Relaxed structures from a DFT study of Cu(CF3C(O)CC(CF3)O) adsorbed on Cu(111)

They can include metastable forms and reference structures, such as a clean host or a free molecule. Learned potentials proposed many of the starting structures, and made any amorphous part.

A slab (C5Cu101F6O2), relaxed in rev-vdW-DF2 with the first 50 atoms held:
114
Lattice="12.7551 0 0 -6.3776 11.0463 0 0 0 25" pbc="T T F"
Cu 1.275 0.736 6
Cu 3.826 0.736 6
Cu 6.378 0.736 6
Cu 8.929 0.736 6
Cu 11.48 0.736 6
Cu 0 2.946 6
Cu 2.551 2.946 6
Cu 5.102 2.946 6
Cu 7.653 2.946 6
Cu 10.204 2.946 6
Cu -1.276 5.155 6
Cu 1.275 5.155 6
Cu 3.826 5.155 6
Cu 6.378 5.155 6
Cu 8.929 5.155 6
Cu -2.551 7.364 6
Cu 0 7.364 6
Cu 2.551 7.364 6
Cu 5.102 7.364 6
Cu 7.653 7.364 6
Cu -3.827 9.573 6
Cu -1.276 9.573 6
Cu 1.275 9.573 6
Cu 3.826 9.573 6
Cu 6.378 9.573 6
Cu 0 0 8.083
Cu 2.551 0 8.083
Cu 5.102 0 8.083
Cu 7.653 0 8.083
Cu 10.204 0 8.083
Cu -1.276 2.209 8.083
Cu 1.276 2.209 8.083
Cu 3.826 2.209 8.083
Cu 6.378 2.209 8.083
Cu 8.929 2.209 8.083
Cu -2.551 4.418 8.083
Cu 0 4.418 8.083
Cu 2.551 4.418 8.083
Cu 5.102 4.418 8.083
Cu 7.653 4.418 8.083
Cu -3.827 6.628 8.083
Cu -1.276 6.628 8.083
Cu 1.275 6.628 8.083
Cu 3.826 6.628 8.083
Cu 6.378 6.628 8.083
Cu -5.102 8.837 8.083
Cu -2.551 8.837 8.083
Cu 0 8.837 8.083
Cu 2.551 8.837 8.083
Cu 5.102 8.837 8.083
Cu 0.015 1.48 10.136
Cu 10.204 1.475 10.124
Cu -1.277 3.663 10.145
Cu 1.283 3.686 10.142
Cu -2.558 5.881 10.143
Cu -0.004 5.891 10.145
Cu -3.845 8.107 10.142
Cu -1.291 8.105 10.145
Cu 2.534 10.312 10.143
Cu 5.114 10.321 10.108
Cu 2.562 1.472 10.15
Cu 5.105 1.472 10.151
Cu 7.655 1.47 10.152
Cu 3.822 3.692 10.153
Cu 6.374 3.681 10.153
Cu 8.928 3.672 10.158
Cu 2.539 5.93 10.206
Cu 5.094 5.888 10.151
Cu 7.642 5.891 10.153
Cu 1.27 8.111 10.206
Cu 3.797 8.085 10.159
Cu 6.361 8.11 10.155
Cu -5.102 10.318 10.15
Cu -2.532 10.3 10.177
Cu 0.018 10.286 10.219
Cu 3.898 9.568 12.094
Cu 1.291 0.745 12.214
Cu 3.832 0.738 12.222
Cu 6.383 0.758 12.217
Cu 8.948 0.801 12.217
Cu 11.518 0.79 12.172
Cu 2.554 2.945 12.213
Cu 10.198 2.936 12.241
Cu 0.012 2.95 12.209
Cu 5.09 2.954 12.216
Cu 7.635 2.956 12.22
Cu -1.322 5.098 12.19
Cu 1.266 5.128 12.213
Cu 8.894 5.135 12.215
Cu 3.804 5.172 12.229
Cu 6.354 5.154 12.219
Cu -2.655 7.323 12.164
Cu -0.089 7.255 12.152
Cu 5.087 7.35 12.201
Cu 7.608 7.365 12.22
Cu -3.852 9.574 12.211
Cu 6.378 9.596 12.229
Cu -1.299 9.577 12.27
Cu 2.484 7.397 12.434
Cu 1.409 9.656 12.357
O -0.594 8.221 13.829
Cu 3.955 10.953 14.018
C 1.776 8.489 14.133
C 0.457 8.528 14.55
C 2.856 8.57 15.072
O 3.745 9.452 15.188
F 4.055 6.555 15.474
F -0.689 10.227 15.738
C 0.022 9.083 15.914
C 3.09 7.352 16.012
F 1.981 6.599 16.17
F -0.768 8.204 16.562
F 1.064 9.379 16.729
F 3.51 7.744 17.224

A slab (C5Cu101F6O2), relaxed in rev-vdW-DF2 with the first 50 atoms held:
114
Lattice="12.7551 0 0 -6.3776 11.0463 0 0 0 25" pbc="T T F"
Cu 1.275 0.736 6
Cu 3.826 0.736 6
Cu 6.378 0.736 6
Cu 8.929 0.736 6
Cu 11.48 0.736 6
Cu 0 2.946 6
Cu 2.551 2.946 6
Cu 5.102 2.946 6
Cu 7.653 2.946 6
Cu 10.204 2.946 6
Cu -1.276 5.155 6
Cu 1.275 5.155 6
Cu 3.826 5.155 6
Cu 6.378 5.155 6
Cu 8.929 5.155 6
Cu -2.551 7.364 6
Cu 0 7.364 6
Cu 2.551 7.364 6
Cu 5.102 7.364 6
Cu 7.653 7.364 6
Cu -3.827 9.573 6
Cu -1.276 9.573 6
Cu 1.275 9.573 6
Cu 3.826 9.573 6
Cu 6.378 9.573 6
Cu 0 0 8.083
Cu 2.551 0 8.083
Cu 5.102 0 8.083
Cu 7.653 0 8.083
Cu 10.204 0 8.083
Cu -1.276 2.209 8.083
Cu 1.276 2.209 8.083
Cu 3.826 2.209 8.083
Cu 6.378 2.209 8.083
Cu 8.929 2.209 8.083
Cu -2.551 4.418 8.083
Cu 0 4.418 8.083
Cu 2.551 4.418 8.083
Cu 5.102 4.418 8.083
Cu 7.653 4.418 8.083
Cu -3.827 6.628 8.083
Cu -1.276 6.628 8.083
Cu 1.275 6.628 8.083
Cu 3.826 6.628 8.083
Cu 6.378 6.628 8.083
Cu -5.102 8.837 8.083
Cu -2.551 8.837 8.083
Cu 0 8.837 8.083
Cu 2.551 8.837 8.083
Cu 5.102 8.837 8.083
Cu 2.545 1.47 10.15
Cu 7.648 1.469 10.148
Cu 10.201 1.477 10.147
Cu 6.364 3.689 10.142
Cu 8.925 3.682 10.147
Cu 2.559 5.897 10.113
Cu 7.657 5.891 10.149
Cu -1.281 8.098 10.147
Cu 1.271 8.1 10.122
Cu 3.84 8.106 10.133
Cu 2.547 10.292 10.148
Cu 5.108 10.315 10.143
Cu -0.009 1.511 10.202
Cu 5.094 1.474 10.153
Cu -1.279 3.69 10.231
Cu 1.25 3.669 10.163
Cu 3.815 3.69 10.152
Cu -2.517 5.867 10.211
Cu -0.022 5.883 10.154
Cu 5.1 5.899 10.151
Cu -3.822 8.095 10.153
Cu 6.387 8.103 10.151
Cu -5.105 10.317 10.151
Cu -2.554 10.309 10.153
Cu 0 10.3 10.159
Cu 1.333 5.159 12.11
Cu 1.265 0.744 12.223
Cu 3.812 0.733 12.217
Cu 6.351 0.722 12.213
Cu 8.882 0.675 12.184
Cu 11.475 0.709 12.2
Cu 2.552 2.934 12.198
Cu 5.074 2.949 12.218
Cu 7.574 2.937 12.18
Cu 10.111 2.873 12.175
Cu 3.831 5.174 12.221
Cu 6.365 5.163 12.213
Cu 8.909 5.172 12.198
Cu -2.548 7.36 12.227
Cu -0.013 7.409 12.191
Cu 2.586 7.412 12.162
Cu 5.115 7.373 12.211
Cu 7.655 7.366 12.221
Cu 1.263 9.547 12.25
Cu -3.834 9.574 12.215
Cu -1.296 9.578 12.217
Cu 3.837 9.576 12.207
Cu 6.381 9.573 12.214
Cu -0.024 2.964 12.423
Cu -1.188 5.176 12.476
Cu 1.338 6.618 14.008
O 9.839 3.083 14.097
C -0.686 3.977 14.184
C -1.929 3.601 14.721
C 0.433 4.148 15.061
O 1.241 5.11 15.16
F 1.947 2.339 15.33
C 0.884 2.941 15.94
F -0.076 2.004 16.09
F 9.45 4.939 16.101
C 10.408 3.98 16.16
F 9.894 2.922 16.814
F -1.333 4.476 16.91
F 1.285 3.334 17.157

A slab (C5Cu101F6O2), relaxed in rev-vdW-DF2 with the first 50 atoms held:
114
Lattice="12.7551 0 0 -6.3776 11.0463 0 0 0 25" pbc="T T F"
Cu 1.275 0.736 6
Cu 3.826 0.736 6
Cu 6.378 0.736 6
Cu 8.929 0.736 6
Cu 11.48 0.736 6
Cu 0 2.946 6
Cu 2.551 2.946 6
Cu 5.102 2.946 6
Cu 7.653 2.946 6
Cu 10.204 2.946 6
Cu -1.276 5.155 6
Cu 1.275 5.155 6
Cu 3.826 5.155 6
Cu 6.378 5.155 6
Cu 8.929 5.155 6
Cu -2.551 7.364 6
Cu 0 7.364 6
Cu 2.551 7.364 6
Cu 5.102 7.364 6
Cu 7.653 7.364 6
Cu -3.827 9.573 6
Cu -1.276 9.573 6
Cu 1.275 9.573 6
Cu 3.826 9.573 6
Cu 6.378 9.573 6
Cu 0 0 8.083
Cu 2.551 0 8.083
Cu 5.102 0 8.083
Cu 7.653 0 8.083
Cu 10.204 0 8.083
Cu -1.276 2.209 8.083
Cu 1.276 2.209 8.083
Cu 3.826 2.209 8.083
Cu 6.378 2.209 8.083
Cu 8.929 2.209 8.083
Cu -2.551 4.418 8.083
Cu 0 4.418 8.083
Cu 2.551 4.418 8.083
Cu 5.102 4.418 8.083
Cu 7.653 4.418 8.083
Cu -3.827 6.628 8.083
Cu -1.276 6.628 8.083
Cu 1.275 6.628 8.083
Cu 3.826 6.628 8.083
Cu 6.378 6.628 8.083
Cu -5.102 8.837 8.083
Cu -2.551 8.837 8.083
Cu 0 8.837 8.083
Cu 2.551 8.837 8.083
Cu 5.102 8.837 8.083
Cu 2.548 1.473 10.145
Cu 3.827 3.689 10.147
Cu 8.927 3.685 10.147
Cu 7.649 5.897 10.146
Cu 3.822 8.097 10.137
Cu -5.105 10.307 10.147
Cu -2.559 10.311 10.146
Cu -0.009 10.318 10.137
Cu 2.558 10.311 10.121
Cu 5.107 10.305 10.139
Cu 0 1.474 10.152
Cu 5.098 1.481 10.151
Cu 7.658 1.471 10.16
Cu 10.202 1.463 10.152
Cu -1.269 3.685 10.157
Cu 1.267 3.688 10.154
Cu 6.377 3.687 10.154
Cu -2.538 5.889 10.17
Cu -0.003 5.911 10.189
Cu 2.536 5.897 10.179
Cu 5.098 5.901 10.155
Cu -3.824 8.099 10.152
Cu -1.256 8.093 10.189
Cu 1.258 8.091 10.169
Cu 6.37 8.1 10.159
Cu 1.257 9.649 12.138
Cu 1.284 0.721 12.214
Cu 3.821 0.749 12.217
Cu 8.931 0.727 12.242
Cu 11.479 0.724 12.21
Cu 6.365 0.766 12.213
Cu 0.003 2.868 12.21
Cu 2.572 2.931 12.197
Cu 7.646 2.949 12.216
Cu 10.175 2.921 12.191
Cu 5.102 2.958 12.219
Cu 1.317 5.143 12.21
Cu -1.342 5.151 12.219
Cu 3.838 5.158 12.216
Cu 6.371 5.166 12.217
Cu 8.9 5.158 12.207
Cu -2.577 7.386 12.22
Cu 2.572 7.388 12.234
Cu 5.094 7.377 12.242
Cu 7.643 7.369 12.222
Cu -3.836 9.578 12.216
Cu -1.302 9.621 12.2
Cu 3.862 9.591 12.194
Cu 6.384 9.573 12.216
Cu 0.001 7.448 12.381
O -0.074 4.753 13.757
Cu 2.526 9.032 14.067
C 0.109 7.051 14.354
C 0.073 5.731 14.66
C 0.183 8.132 15.272
O 1.117 8.97 15.379
F -1.711 9.53 15.515
C 0.313 5.157 16.05
F 1.404 4.349 16.05
C -1.068 8.49 16.12
F -1.944 7.47 16.208
F -0.742 4.413 16.455
F 0.522 6.118 16.982
F -0.733 8.875 17.36

A slab (C5Cu101F6O2), relaxed in rev-vdW-DF2 with the first 50 atoms held:
114
Lattice="12.7551 0 0 -6.3776 11.0463 0 0 0 25" pbc="T T F"
Cu 1.275 0.736 6
Cu 3.826 0.736 6
Cu 6.378 0.736 6
Cu 8.929 0.736 6
Cu 11.48 0.736 6
Cu 0 2.946 6
Cu 2.551 2.946 6
Cu 5.102 2.946 6
Cu 7.653 2.946 6
Cu 10.204 2.946 6
Cu -1.276 5.155 6
Cu 1.275 5.155 6
Cu 3.826 5.155 6
Cu 6.378 5.155 6
Cu 8.929 5.155 6
Cu -2.551 7.364 6
Cu 0 7.364 6
Cu 2.551 7.364 6
Cu 5.102 7.364 6
Cu 7.653 7.364 6
Cu -3.827 9.573 6
Cu -1.276 9.573 6
Cu 1.275 9.573 6
Cu 3.826 9.573 6
Cu 6.378 9.573 6
Cu 0 0 8.083
Cu 2.551 0 8.083
Cu 5.102 0 8.083
Cu 7.653 0 8.083
Cu 10.204 0 8.083
Cu -1.276 2.209 8.083
Cu 1.276 2.209 8.083
Cu 3.826 2.209 8.083
Cu 6.378 2.209 8.083
Cu 8.929 2.209 8.083
Cu -2.551 4.418 8.083
Cu 0 4.418 8.083
Cu 2.551 4.418 8.083
Cu 5.102 4.418 8.083
Cu 7.653 4.418 8.083
Cu -3.827 6.628 8.083
Cu -1.276 6.628 8.083
Cu 1.275 6.628 8.083
Cu 3.826 6.628 8.083
Cu 6.378 6.628 8.083
Cu -5.102 8.837 8.083
Cu -2.551 8.837 8.083
Cu 0 8.837 8.083
Cu 2.551 8.837 8.083
Cu 5.102 8.837 8.083
Cu 2.54 1.472 10.135
Cu 5.098 1.483 10.139
Cu -1.274 3.681 10.148
Cu 6.37 3.684 10.146
Cu 8.925 3.682 10.145
Cu -2.549 5.888 10.15
Cu 2.55 5.888 10.143
Cu 5.1 5.9 10.147
Cu 7.647 5.887 10.145
Cu -3.826 8.092 10.138
Cu 1.274 8.103 10.149
Cu -2.546 10.319 10.123
Cu -0.008 1.46 10.181
Cu 7.65 1.475 10.15
Cu 10.201 1.464 10.156
Cu 1.278 3.678 10.151
Cu 3.819 3.679 10.157
Cu 0.001 5.894 10.152
Cu -1.278 8.11 10.161
Cu 3.826 8.116 10.172
Cu 6.379 8.124 10.186
Cu -5.122 10.302 10.169
Cu -0.01 10.316 10.154
Cu 2.556 10.317 10.163
Cu 5.117 10.3 10.195
Cu -3.775 9.527 12.137
Cu 6.359 0.75 12.214
Cu 1.298 0.753 12.236
Cu 3.85 0.771 12.192
Cu 8.856 0.787 12.21
Cu 11.475 0.787 12.221
Cu 2.549 2.943 12.236
Cu 0.001 2.962 12.211
Cu 5.1 2.96 12.215
Cu 7.636 2.969 12.214
Cu 10.196 2.978 12.2
Cu -1.269 5.157 12.215
Cu 1.275 5.152 12.21
Cu 3.818 5.152 12.212
Cu 6.37 5.153 12.21
Cu 8.932 5.15 12.214
Cu -2.535 7.345 12.215
Cu 2.532 7.347 12.204
Cu 5.103 7.337 12.214
Cu 7.678 7.323 12.196
Cu -0.005 7.364 12.218
Cu 3.791 9.523 12.227
Cu -1.286 9.589 12.248
Cu 1.237 9.568 12.198
Cu 6.449 9.532 12.378
O 4.095 10.795 13.775
Cu -3.672 10.936 14.065
C 6.18 9.799 14.359
C 5.025 10.436 14.669
C 7.16 9.327 15.269
O -4.401 9.721 15.368
F 7.42 6.987 15.507
F 10.9 1.25 16.049
C 6.854 8.067 16.122
C 4.666 10.947 16.059
F 5.534 7.822 16.232
F 3.495 10.418 16.482
F 5.611 10.649 16.985
F 7.376 8.161 17.353
